Relaxed structures: Cu(111) on LiTaO3(10−10) (lithium niobate structure)

The metal film is strained to fit the substrate, and the learned potential PET-MAD placed it. DFT then relaxed the substrate's upper half and the film's two nearest planes, with the rest of the film rigid.

The substrate's slab alone (12 Li, 36 O and 12 Ta atoms), relaxed in r2SCAN+rVV10:
60
Lattice="-1.7823 4.7951 0 -12.9007 -4.7951 0 0 0 27.6526" pbc="T T F"
O -6.363 -1.895 5.5
O -14.288 -0.325 5.5
Li -4.537 -1.643 6.149
Li -12.741 0.679 6.149
O -10.917 -2.257 6.429
O -5.072 1.772 6.428
O -9.426 0.166 6.499
O -2.361 0.91 6.499
Ta -0.813 -0.091 6.781
Ta -8.908 1.935 6.781
Ta -10.369 -1.19 7.727
Ta -3.961 1.321 7.727
O -8.408 -1.944 7.792
O -2.968 3.173 7.793
O -12.737 -3.861 8.012
O -4.291 -0.567 7.999
O -11.852 0.025 8
O -7.499 1.798 8.011
Li -7.583 -0.162 8.21
Li -1.18 2.362 8.211
O -10.741 -2.365 9.244
O -5.011 1.967 9.244
O -9.138 0.026 9.415
O -2.234 1.204 9.415
Ta -11.43 -4.249 9.463
Li -8.635 -3.21 9.463
Ta -4.98 -1.851 9.463
Li -2.185 -0.812 9.463
O -13.529 -1.327 9.662
O -6.443 -0.639 9.662
O -12.709 -3.586 10.748
Li -11.617 -1.554 10.657
Li -5.148 0.781 10.656
O -7.297 1.607 10.747
O -3.984 -0.785 10.822
O -11.762 0.39 10.822
Ta -8.058 -0.265 10.881
Ta -1.606 2.13 10.881
O -8.455 -2.149 11.055
O -3.137 3.299 11.056
O -13.642 -1.354 12.329
O -6.545 -0.694 12.327
O -9.202 0.369 12.345
O -2.06 0.903 12.345
O -10.871 -2.366 12.429
O -5.11 1.884 12.428
Ta -9.125 -3.369 12.496
Ta -4.443 3.784 12.496
Li -0.19 0.144 13.187
Li -8.284 2.162 13.2
Ta -12.226 -1.643 13.454
Ta -5.663 0.449 13.453
O -8.378 -2.287 13.758
O -3.172 3.452 13.758
O -4.082 -0.508 13.858
O -11.653 0.116 13.858
Li -8.451 -0.424 14.068
Li -2.011 1.999 14.065
O -12.972 -2.933 14.496
O -7.073 0.934 14.501

The substrate's slab alone (12 Li, 36 O and 12 Ta atoms), relaxed in r2SCAN+rVV10:
60
Lattice="-1.7823 4.7951 0 -12.9007 -4.7951 0 0 0 27.6526" pbc="T T F"
O -6.363 -1.895 5.5
O -14.288 -0.325 5.5
Li -4.537 -1.643 6.149
Li -12.741 0.679 6.149
O -10.917 -2.257 6.429
O -5.072 1.772 6.428
O -9.426 0.166 6.499
O -2.361 0.91 6.499
Ta -0.813 -0.091 6.781
Ta -8.908 1.935 6.781
Ta -10.369 -1.19 7.727
Ta -3.961 1.321 7.727
O -8.408 -1.944 7.792
O -2.968 3.173 7.793
O -12.737 -3.861 8.012
O -4.291 -0.567 7.999
O -11.852 0.025 8
O -7.499 1.798 8.011
Li -7.583 -0.162 8.21
Li -1.18 2.362 8.211
O -10.741 -2.365 9.244
O -5.011 1.967 9.244
O -9.138 0.026 9.415
O -2.234 1.204 9.415
Ta -11.43 -4.249 9.463
Li -8.635 -3.21 9.463
Ta -4.98 -1.851 9.463
Li -2.185 -0.812 9.463
O -13.529 -1.327 9.662
O -6.443 -0.639 9.662
Li -11.674 -1.57 10.706
Li -5.192 0.761 10.702
O -12.727 -3.632 10.765
O -3.986 -0.806 10.825
O -11.777 0.404 10.825
O -7.34 1.631 10.765
Ta -8.08 -0.275 10.891
Ta -1.63 2.123 10.891
O -8.395 -2.165 11.079
O -3.101 3.35 11.079
O -13.569 -1.419 12.306
O -6.535 -0.599 12.304
Li -0.165 -0.029 12.294
O -9.207 0.374 12.329
O -2.063 0.898 12.33
Li -8.379 2.31 12.291
O -5.217 1.925 12.55
Ta -9.159 -3.37 12.56
O -10.933 -2.486 12.559
Ta -4.467 3.762 12.56
Ta -12.238 -1.608 13.565
Ta -5.648 0.413 13.561
O -8.403 -2.233 13.729
O -3.15 3.402 13.729
O -4.016 -0.463 13.916
O -11.563 0.116 13.915
Li -8.424 -0.396 14.187
Li -1.97 1.998 14.19
O -13.037 -2.606 14.806
O -6.907 0.662 14.797

The strained film alone (48 Cu atoms), relaxed in r2SCAN+rVV10:
48
Lattice="-1.7823 4.7951 0 -12.9007 -4.7951 0 0 0 27.6526" pbc="T T F"
Cu -12.441 -3.595 17.231
Cu -8.14 -1.997 17.231
Cu -10.736 -1.597 17.231
Cu -13.332 -1.198 17.231
Cu -3.84 -0.398 17.231
Cu -6.436 0.001 17.231
Cu -9.031 0.401 17.231
Cu -11.627 0.8 17.231
Cu -2.136 1.6 17.231
Cu -4.731 1.999 17.231
Cu -7.327 2.399 17.231
Cu -3.027 3.997 17.231
Cu -11.042 -3.075 19.205
Cu -13.638 -2.676 19.205
Cu -6.742 -1.477 19.205
Cu -9.338 -1.077 19.205
Cu -11.934 -0.678 19.205
Cu -14.529 -0.278 19.205
Cu -2.442 0.121 19.205
Cu -5.038 0.521 19.205
Cu -7.633 0.921 19.205
Cu -10.229 1.32 19.205
Cu -3.333 2.519 19.205
Cu -5.929 2.919 19.205
Cu -9.653 -2.56 21.191
Cu -12.249 -2.16 21.191
Cu -5.353 -0.961 21.191
Cu -7.949 -0.562 21.191
Cu -10.545 -0.162 21.191
Cu -13.14 0.238 21.191
Cu -1.053 0.637 21.191
Cu -3.649 1.037 21.191
Cu -6.244 1.436 21.191
Cu -8.84 1.836 21.191
Cu -1.944 3.035 21.191
Cu -4.54 3.434 21.191
Cu -12.52 -3.625 23.247
Cu -8.22 -2.027 23.247
Cu -10.816 -1.627 23.247
Cu -13.411 -1.228 23.247
Cu -3.92 -0.429 23.247
Cu -6.515 -0.029 23.247
Cu -9.111 0.371 23.247
Cu -11.707 0.77 23.247
Cu -2.215 1.569 23.247
Cu -4.811 1.969 23.247
Cu -7.407 2.369 23.247
Cu -3.106 3.967 23.247
